Relaxed structures: amorphous Cu75Au20P5

A learned potential made each cell by melting and quenching, and DFT then relaxed it at 0 K.

A cell of the glass, with its volume free (20 Au, 75 Cu and 5 P atoms), relaxed in r2SCAN:
100
Lattice="10.9438 0 0 0 10.9438 0 0 0 10.9438" pbc="T T T"
Cu 7.167 5.632 0.111
Cu 2.505 7.246 0.2
P 8.585 8.961 0.21
Cu 5.777 1.446 0.283
Au 5.165 3.897 0.253
Cu 6.464 10.029 0.276
Cu 2.703 4.758 0.446
Cu 0.294 8.292 0.517
Cu 1.152 2.852 0.7
Cu 4.476 8.523 0.681
Cu 9.213 4.498 0.948
Cu 4.121 10.873 1.121
Cu 9.656 2.088 1.211
Cu 9.116 6.952 1.176
Cu 1.742 0.516 1.317
Cu 4.992 6.192 1.447
Cu 6.798 7.84 1.372
Au 10.329 10.534 1.357
Cu 3.443 2.385 1.676
Cu 7.53 0.742 1.873
Cu 7.094 3.136 1.893
Cu 2.335 9.189 2.063
Cu 1.27 6.17 2.188
P 0.128 4.047 2.324
P 3.36 7.245 2.585
Au 7.36 5.57 2.747
Cu 8.188 9.426 2.745
Cu 5.753 9.929 2.727
Cu 5.374 1.455 2.915
Cu 0.69 1.887 3.009
Au 10.603 8.193 3.016
Cu 2.258 4.041 3.093
Au 4.844 4.208 3.103
Cu 3.155 0.416 3.29
Cu 9.141 3.298 3.316
Cu 9.907 5.76 3.295
Cu 9.368 0.805 3.423
Cu 5.53 7.344 3.607
Cu 0.938 10.35 3.685
Cu 3.838 9.132 4.155
Cu 7.182 0.379 4.335
Cu 1.89 7.681 4.289
Cu 3.6 2.516 4.528
Au 6.876 3.003 4.54
Au 8.107 7.481 4.646
Cu 1.146 5.454 4.854
Cu 9.54 9.684 4.908
Cu 3.613 5.5 5.027
P 10.813 0.823 5.124
Cu 6.282 9.217 5.081
Cu 4.847 0.245 5.177
Au 1.068 3 5.369
Au 9.602 4.51 5.515
Cu 10.493 7.134 5.487
Au 6.27 5.565 5.629
Au 2.383 0.605 5.783
Cu 8.899 1.898 5.755
Cu 4.762 7.612 6.078
Au 0.9 9.165 6.189
Cu 4.708 3.545 6.452
Cu 6.394 1.566 6.61
Cu 3.419 9.442 6.618
Cu 2.326 7.001 6.666
Au 7.931 10.475 6.754
Cu 2.332 4.463 6.981
Cu 7.685 3.772 7.058
Cu 8.666 6.23 7.093
Cu 7.072 7.949 7.185
Cu 9.629 8.532 7.476
Au 10.583 0.376 7.607
Cu 10.365 3.121 7.586
Cu 4.31 5.753 7.557
Cu 5.54 9.714 7.568
Cu 4.211 0.986 7.685
Au 0.122 5.725 7.694
Cu 1.893 2.119 7.845
Cu 8.413 1.742 8.301
Cu 2.123 10.596 8.378
Au 6.658 5.715 8.565
Au 5.861 2.933 8.703
Cu 3.723 8.04 8.666
Au 1.07 8.174 8.83
Cu 6.434 0.5 9.039
Cu 3.501 3.806 9.036
Cu 2.326 5.912 9.078
Cu 7.845 9.474 9.068
Cu 9.048 4.759 9.278
Cu 1.058 3.765 9.385
Cu 8.827 7.21 9.521
Cu 6.005 8.029 9.68
Cu 10.234 9.787 9.668
Cu 4.426 10.191 9.687
P 9.892 2.722 9.888
Cu 0.492 1.001 10.044
Cu 4.526 6.136 10.046
Au 3.099 1.497 10.145
Cu 8.521 0.523 10.507
Cu 7.698 2.909 10.53
Cu 2.191 9.721 10.626
Au 0.174 5.883 10.673

A cell of the glass, with its volume free (20 Au, 75 Cu and 5 P atoms), relaxed in r2SCAN:
100
Lattice="10.9606 0 0 0 10.9606 0 0 0 10.9606" pbc="T T T"
Cu 5.743 2.471 0.032
Cu 6.214 6.803 0.023
Cu 1.432 8.221 0.216
Cu 8.34 10.296 0.37
Cu 3.932 8.365 0.485
P 6.506 0.573 1.016
Cu 2.971 1.908 0.971
Cu 4.098 4.291 0.986
Cu 2.496 6.176 0.962
Cu 8.339 6.046 1.12
Cu 10.903 6.34 1.059
Cu 6.194 9.063 1.219
Cu 1.806 10.492 1.307
Cu 4.366 10.826 1.404
Cu 6.467 4.516 1.598
Au 9.751 3.932 1.726
Cu 10.264 0.305 1.904
Cu 7.706 2.284 1.881
Cu 10.834 8.862 1.944
Au 4.883 6.67 2.172
Cu 0.808 2.234 2.33
Cu 5.192 2.189 2.389
Au 8.412 8.346 2.369
Cu 1.128 4.755 2.519
P 3.025 3.231 2.76
Cu 1.483 7.316 2.815
Cu 7.693 10.852 2.819
Au 3.598 9.005 3.108
Cu 2.803 0.76 3.206
Cu 9.759 6.123 3.271
Cu 7.138 6.3 3.342
Cu 3.139 5.45 3.605
Cu 9.299 1.739 3.708
Cu 7.966 4.047 3.67
Cu 6.13 8.632 3.75
Cu 5.17 0.023 3.836
Cu 5.463 4.438 3.834
Cu 1.282 9.783 3.799
Cu 9.704 10.038 4.054
P 0.414 0.869 4.209
Cu 10.491 3.864 4.225
Cu 6.867 1.842 4.303
Cu 4.141 2.364 4.568
Cu 10.82 7.912 4.6
Cu 1.868 3.373 4.712
Cu 0.887 5.734 4.757
Cu 4.802 6.803 4.853
Cu 8.287 7.911 4.946
Cu 2.473 7.515 5.036
Au 7.312 10.359 5.367
Cu 2.347 0.508 5.646
Cu 9.594 5.928 5.764
Au 6.955 5.787 5.888
Cu 9.576 0.604 6.016
Au 8.848 3.23 5.986
Au 3.962 9.443 6.016
Cu 2.867 5.174 6.068
Cu 5.036 0.824 6.203
Cu 0.441 2.141 6.2
Au 5.887 3.307 6.153
Cu 1.251 9.228 6.208
Cu 9.78 9.165 6.423
Cu 6.161 8.222 6.505
Cu 0.287 4.425 6.854
Au 3.056 2.619 6.969
Cu 1.068 6.857 7.02
Cu 7.453 1.355 7.126
Cu 3.83 7.061 7.194
Cu 8.313 7.438 7.44
Au 0.65 0.128 7.845
Cu 4.585 4.704 7.836
Cu 6.213 10.363 7.792
P 10.057 6.08 8.068
Cu 3.58 0.183 8.175
Cu 9.643 2.061 8.198
Au 7.507 3.756 8.382
Cu 2.166 4.862 8.39
Cu 6.086 6.559 8.376
Au 8.858 10.506 8.444
Cu 5.494 1.893 8.456
Cu 0.985 2.711 8.626
Au 2.073 8.717 8.646
Cu 10.423 8.293 8.652
Cu 4.727 8.736 8.804
Cu 10.047 4.262 9.418
Cu 8.229 6.065 9.631
Au 7.237 8.62 9.558
Au 3.546 2.975 9.676
Cu 0.773 6.387 9.694
Cu 7.664 1.414 9.828
Au 3.777 6.387 9.75
Cu 5.74 4.654 10.044
Cu 1.756 0.922 10.112
Cu 5.564 10.81 10.059
P 3.32 10.224 10.323
Au 10.763 10.152 10.518
Au 10.254 1.951 10.769
Cu 8.002 3.797 10.842
Au 1.254 4.056 10.919
Cu 9.421 7.947 10.917

A cell of the glass, with its volume free (20 Au, 75 Cu and 5 P atoms), relaxed in r2SCAN:
100
Lattice="10.9586 0 0 0 10.9586 0 0 0 10.9586" pbc="T T T"
Au 1.498 4.002 0.113
Cu 9.8 10.278 0.091
Au 4.479 9.66 0.246
Cu 6.528 7.819 0.277
Au 7.178 10.468 0.537
Cu 10.764 7.995 0.649
Cu 10.405 5.544 0.708
Cu 8.821 1.577 0.89
Cu 3.401 5.468 0.926
Cu 2.303 8.424 0.862
Cu 4.793 1.158 1.077
P 1.277 10.586 1.104
Cu 2.266 1.796 1.613
Cu 8.606 4.053 1.55
Cu 8.341 6.563 1.611
Cu 10.855 2.8 1.73
Cu 4.476 7.45 1.667
Au 6.005 5.24 1.917
Cu 1.396 6.458 1.964
Cu 4.074 3.438 2.163
Au 6.671 2.519 2.28
Au 8.99 9.097 2.338
Cu 10.484 0.398 2.443
Cu 1.741 4.162 2.749
Cu 0.686 9.026 2.749
Cu 5.675 10.238 2.662
Cu 7.933 0.382 2.906
P 10.411 4.748 3.006
Au 6.605 7.805 3.025
Au 3.086 10.548 2.978
Cu 10.298 7 3.196
Cu 9.15 2.486 3.424
Cu 2.76 7.945 3.364
Cu 3.722 5.634 3.536
Cu 4.729 1.479 3.575
Au 7.857 4.859 4.021
Au 0.777 2.14 4.239
Cu 5.462 3.893 4.247
Cu 3.181 3.112 4.409
P 4.683 7.649 4.478
Cu 0.948 10.543 4.622
Cu 10.05 8.991 4.729
Cu 9.601 0.526 4.869
Cu 8.362 7.222 4.902
Au 7.454 9.686 4.929
Au 7.13 1.518 5.131
Cu 1.04 7.569 5.055
Cu 5.04 10.624 5.069
Cu 10.207 5.464 5.198
Au 1.809 5.063 5.31
Cu 2.841 0.792 5.489
Cu 3.006 9.279 5.479
Cu 6.036 6.148 5.665
Cu 9.168 3.19 5.773
Cu 4.776 2.152 6.054
Cu 3.368 6.889 6.185
Cu 6.764 3.774 6.252
Cu 4.281 4.531 6.459
Cu 5.231 8.622 6.507
Cu 0.304 1.286 6.635
Cu 2.37 2.836 6.707
Cu 10.028 7.427 6.766
Au 0.753 9.446 6.945
Cu 9.177 9.79 6.93
Cu 8.771 1.231 7.147
Au 8.318 5.583 7.093
Cu 7.483 8.054 7.075
Au 0.105 4.094 7.315
Cu 6.879 10.491 7.437
Cu 4.478 10.93 7.441
Au 1.316 6.615 7.768
Cu 6.451 1.902 7.85
Cu 2.19 0.405 7.979
Cu 4.957 6.598 7.998
Au 3.124 8.79 8.21
Cu 4.075 2.231 8.441
Cu 8.376 3.374 8.442
Cu 5.964 4.354 8.404
P 10.364 2.133 8.683
Cu 10.417 10.831 8.752
Au 3.252 4.87 8.899
Cu 5.659 8.921 8.946
Cu 1.684 2.555 9.006
Cu 10.086 5.781 9.111
Cu 7.051 6.828 9.064
Cu 10.516 8.306 9.098
Cu 8.174 9.26 9.27
Cu 8.173 0.821 9.466
Cu 5.562 0.483 9.63
Cu 1.398 9.807 9.915
Cu 3.913 7.311 10.183
Cu 3.036 0.774 10.283
Cu 1.447 6.559 10.335
Cu 7.974 5.034 10.358
Cu 5.425 5.455 10.438
P 8.849 7.288 10.435
Au 6.583 2.813 10.458
Cu 9.888 3.441 10.45
Cu 0.35 1.297 10.742
Cu 3.948 3.118 10.717

A cell of the glass, with its volume free (20 Au, 75 Cu and 5 P atoms), relaxed in r2SCAN:
100
Lattice="10.953 0 0 0 10.953 0 0 0 10.953" pbc="T T T"
Au 8.987 4.71 0.031
Cu 4.829 0.503 0.158
Cu 6.118 5.276 0.494
Cu 6.905 7.783 0.509
Cu 5.615 2.806 0.56
Cu 2.656 10.641 0.696
Cu 8.061 2.183 0.764
Cu 4.714 8.983 1.026
Au 7.031 10.414 1.035
Cu 0.291 9.907 1.066
P 4.28 6.584 1.218
Cu 2.276 8.122 1.209
Cu 10.457 2.711 1.321
Cu 2.252 5.692 1.539
Cu 10.932 7.697 1.964
Cu 9.623 0.57 2.165
Cu 7.295 4.175 2.223
Au 10.822 5.138 2.193
Au 8.433 6.585 2.161
Cu 1.099 1.012 2.253
Au 3.751 1.609 2.34
Cu 8.967 9.196 2.257
Cu 4.575 4.165 2.368
Cu 1.894 3.422 2.496
Cu 5.935 6.172 2.9
Cu 6.701 8.557 2.906
Cu 6.169 2.221 3.012
P 8.597 2.435 3.013
Cu 5.139 10.503 3.08
Au 2.623 9.872 3.196
Cu 4.132 7.816 3.265
Cu 7.476 0.143 3.566
Cu 10.818 2.817 3.844
Cu 1.542 7.426 3.827
Au 10.918 9.78 3.823
Cu 8.949 4.612 4.051
Au 3.032 5.309 4.133
Cu 10.023 7.166 4.201
Au 1.908 1.331 4.629
Cu 4.046 2.885 4.595
Cu 6.078 4.327 4.621
Cu 0.48 5.168 4.618
Cu 9.534 0.867 4.694
Cu 8.525 9.178 4.688
Au 7.586 6.618 5.007
Cu 5.68 1.128 5.105
Cu 7.769 2.526 5.131
Au 5.779 9.037 5.22
Cu 4.967 6.564 5.293
Cu 3.806 10.696 5.417
Cu 2.996 8.335 5.582
Cu 9.966 3.688 6.038
Cu 0.382 8.293 5.98
Cu 7.597 0.038 6.144
Au 1.694 3.61 6.277
Cu 4.136 4.529 6.419
Cu 10.054 6.153 6.443
Cu 1.72 6.251 6.431
Cu 0.121 1.602 6.486
Cu 10.068 10.28 6.451
Cu 8.724 8.206 6.912
Cu 3.493 1.865 6.969
Au 6.02 2.892 7.002
Au 1.782 10.624 6.956
Au 7.983 4.812 7.322
Cu 6.464 7.005 7.355
P 6.543 9.461 7.547
Cu 5.352 0.466 7.611
Au 8.756 1.966 7.571
Cu 4.154 9.335 7.606
Au 3.929 6.743 7.73
Cu 1.933 8.312 8
Cu 10.933 4.357 8.246
Cu 8.546 10.327 8.413
Cu 10.544 8.808 8.501
Cu 10.733 0.408 8.629
Cu 1.487 2.202 8.618
Cu 2.824 4.272 8.562
P 0.667 6.559 8.569
Cu 5.283 4.832 8.737
Cu 9.407 6.543 8.84
Cu 3.231 0.339 9.119
Cu 4.674 2.45 9.195
Cu 7.556 8.254 9.156
Cu 7.232 5.987 9.535
Cu 7.154 3.547 9.602
Au 6.985 1.036 9.656
Cu 5.599 9.643 9.695
Cu 9.893 2.543 9.8
Cu 3.28 8.905 9.947
P 1.215 9.988 9.872
Cu 2.537 6.455 10.022
Cu 5.048 7.149 10.025
Cu 9.322 0.169 10.709
Au 1.155 3.925 10.656
Cu 0.739 1.169 10.787
Cu 3.873 4.488 10.818
Cu 0.238 6.398 10.845
Au 9.445 8.377 10.815
Cu 2.994 2.171 10.888

A cell of the glass, with its volume free (20 Au, 75 Cu and 5 P atoms), relaxed in r2SCAN:
100
Lattice="10.9384 0 0 0 10.9384 0 0 0 10.9384" pbc="T T T"
Cu 9.206 2.667 0.118
Cu 8.315 4.872 0.201
Cu 9.757 6.988 0.265
Cu 0.058 1.001 0.527
Cu 6.713 2.829 0.504
Cu 1.709 5.21 0.551
Cu 1.265 7.646 0.678
Cu 4.294 0.192 0.751
Cu 5.881 5.186 1.037
Cu 8.579 0.617 1.235
P 2.262 1.107 1.285
Cu 3.524 6.622 1.4
Cu 3.634 4.055 1.596
Cu 1.498 9.889 1.555
Cu 6.444 10.276 1.729
Cu 10.316 4.599 1.774
Cu 9.951 9.264 1.773
Au 5.994 7.665 1.859
Cu 3.914 9.132 1.955
Cu 8.171 6.382 2.141
P 9.916 2.367 2.332
Cu 1.393 3.027 2.254
Cu 8.024 3.754 2.415
Cu 3.87 1.804 2.707
P 5.669 3.461 2.663
Au 10.716 6.941 2.696
Cu 6.832 1.469 2.907
Cu 1.846 5.412 2.939
Cu 0.384 0.708 3.092
Cu 2.184 7.894 3.138
Cu 4.988 5.668 3.346
Au 8.88 10.662 3.644
Cu 2.534 10.422 3.673
Cu 5.01 10.772 3.67
Cu 6.792 9.173 3.864
Cu 0.289 9.284 3.913
Cu 3.404 3.874 3.999
Cu 4.621 8.116 4.011
Cu 9.028 5.477 4.168
Cu 9.005 8.106 4.18
Cu 8.865 2.253 4.443
Au 0.133 3.978 4.407
Cu 6.928 6.746 4.538
Cu 6.886 4.183 4.568
Cu 1.933 2.102 4.696
Cu 5.235 2.275 4.764
Cu 3.14 6.287 4.842
Cu 0.623 6.469 5.154
Cu 6.939 0.367 5.262
P 3.589 0.699 5.269
Cu 0.917 0.094 5.564
Au 2.767 8.644 5.727
Cu 4.812 4.854 5.794
Cu 7.409 8.754 6.139
Cu 5.082 9.815 6.063
Cu 8.814 4.129 6.209
Cu 5.18 7.33 6.186
Au 2.232 4.295 6.274
Au 9.107 6.766 6.448
Au 9.278 10.683 6.395
Au 0.164 8.672 6.504
Au 10.73 2.291 6.591
P 6.279 3.246 6.682
Cu 8.089 1.893 6.857
Cu 6.854 5.52 6.907
Cu 4.925 1.295 7.067
Cu 2.045 6.695 7.274
Cu 2.892 10.682 7.281
Cu 10.823 4.919 7.375
Cu 0.4 0.054 8.045
Cu 4.366 3.645 7.977
Au 6.74 10.539 7.983
Au 2.322 2.071 8.054
Cu 4.308 6.037 8.069
Cu 4.133 8.549 8.233
Cu 9.027 8.875 8.305
Au 6.606 7.709 8.389
Cu 1.802 8.986 8.562
Cu 8.788 3.464 8.689
Cu 6.607 2.199 8.791
Cu 2.014 4.606 8.817
Cu 8.666 5.952 8.849
Au 0.045 7.116 8.909
Cu 0.064 2.241 9.216
Cu 4.417 10.88 9.159
Au 8.971 0.734 9.309
Au 6.384 4.753 9.425
Cu 2.583 6.861 9.693
Cu 2.07 0.284 9.974
Au 10.679 4.607 10.072
Au 4.452 2.309 10.227
Cu 3.876 4.824 10.299
Cu 4.908 6.996 10.324
Au 10.885 9.571 10.298
Cu 5.615 9.248 10.514
Cu 6.565 0.565 10.563
Cu 3.153 9.047 10.603
Cu 1.935 2.887 10.706
Cu 7.331 6.974 10.722
Au 8.177 9.345 10.813
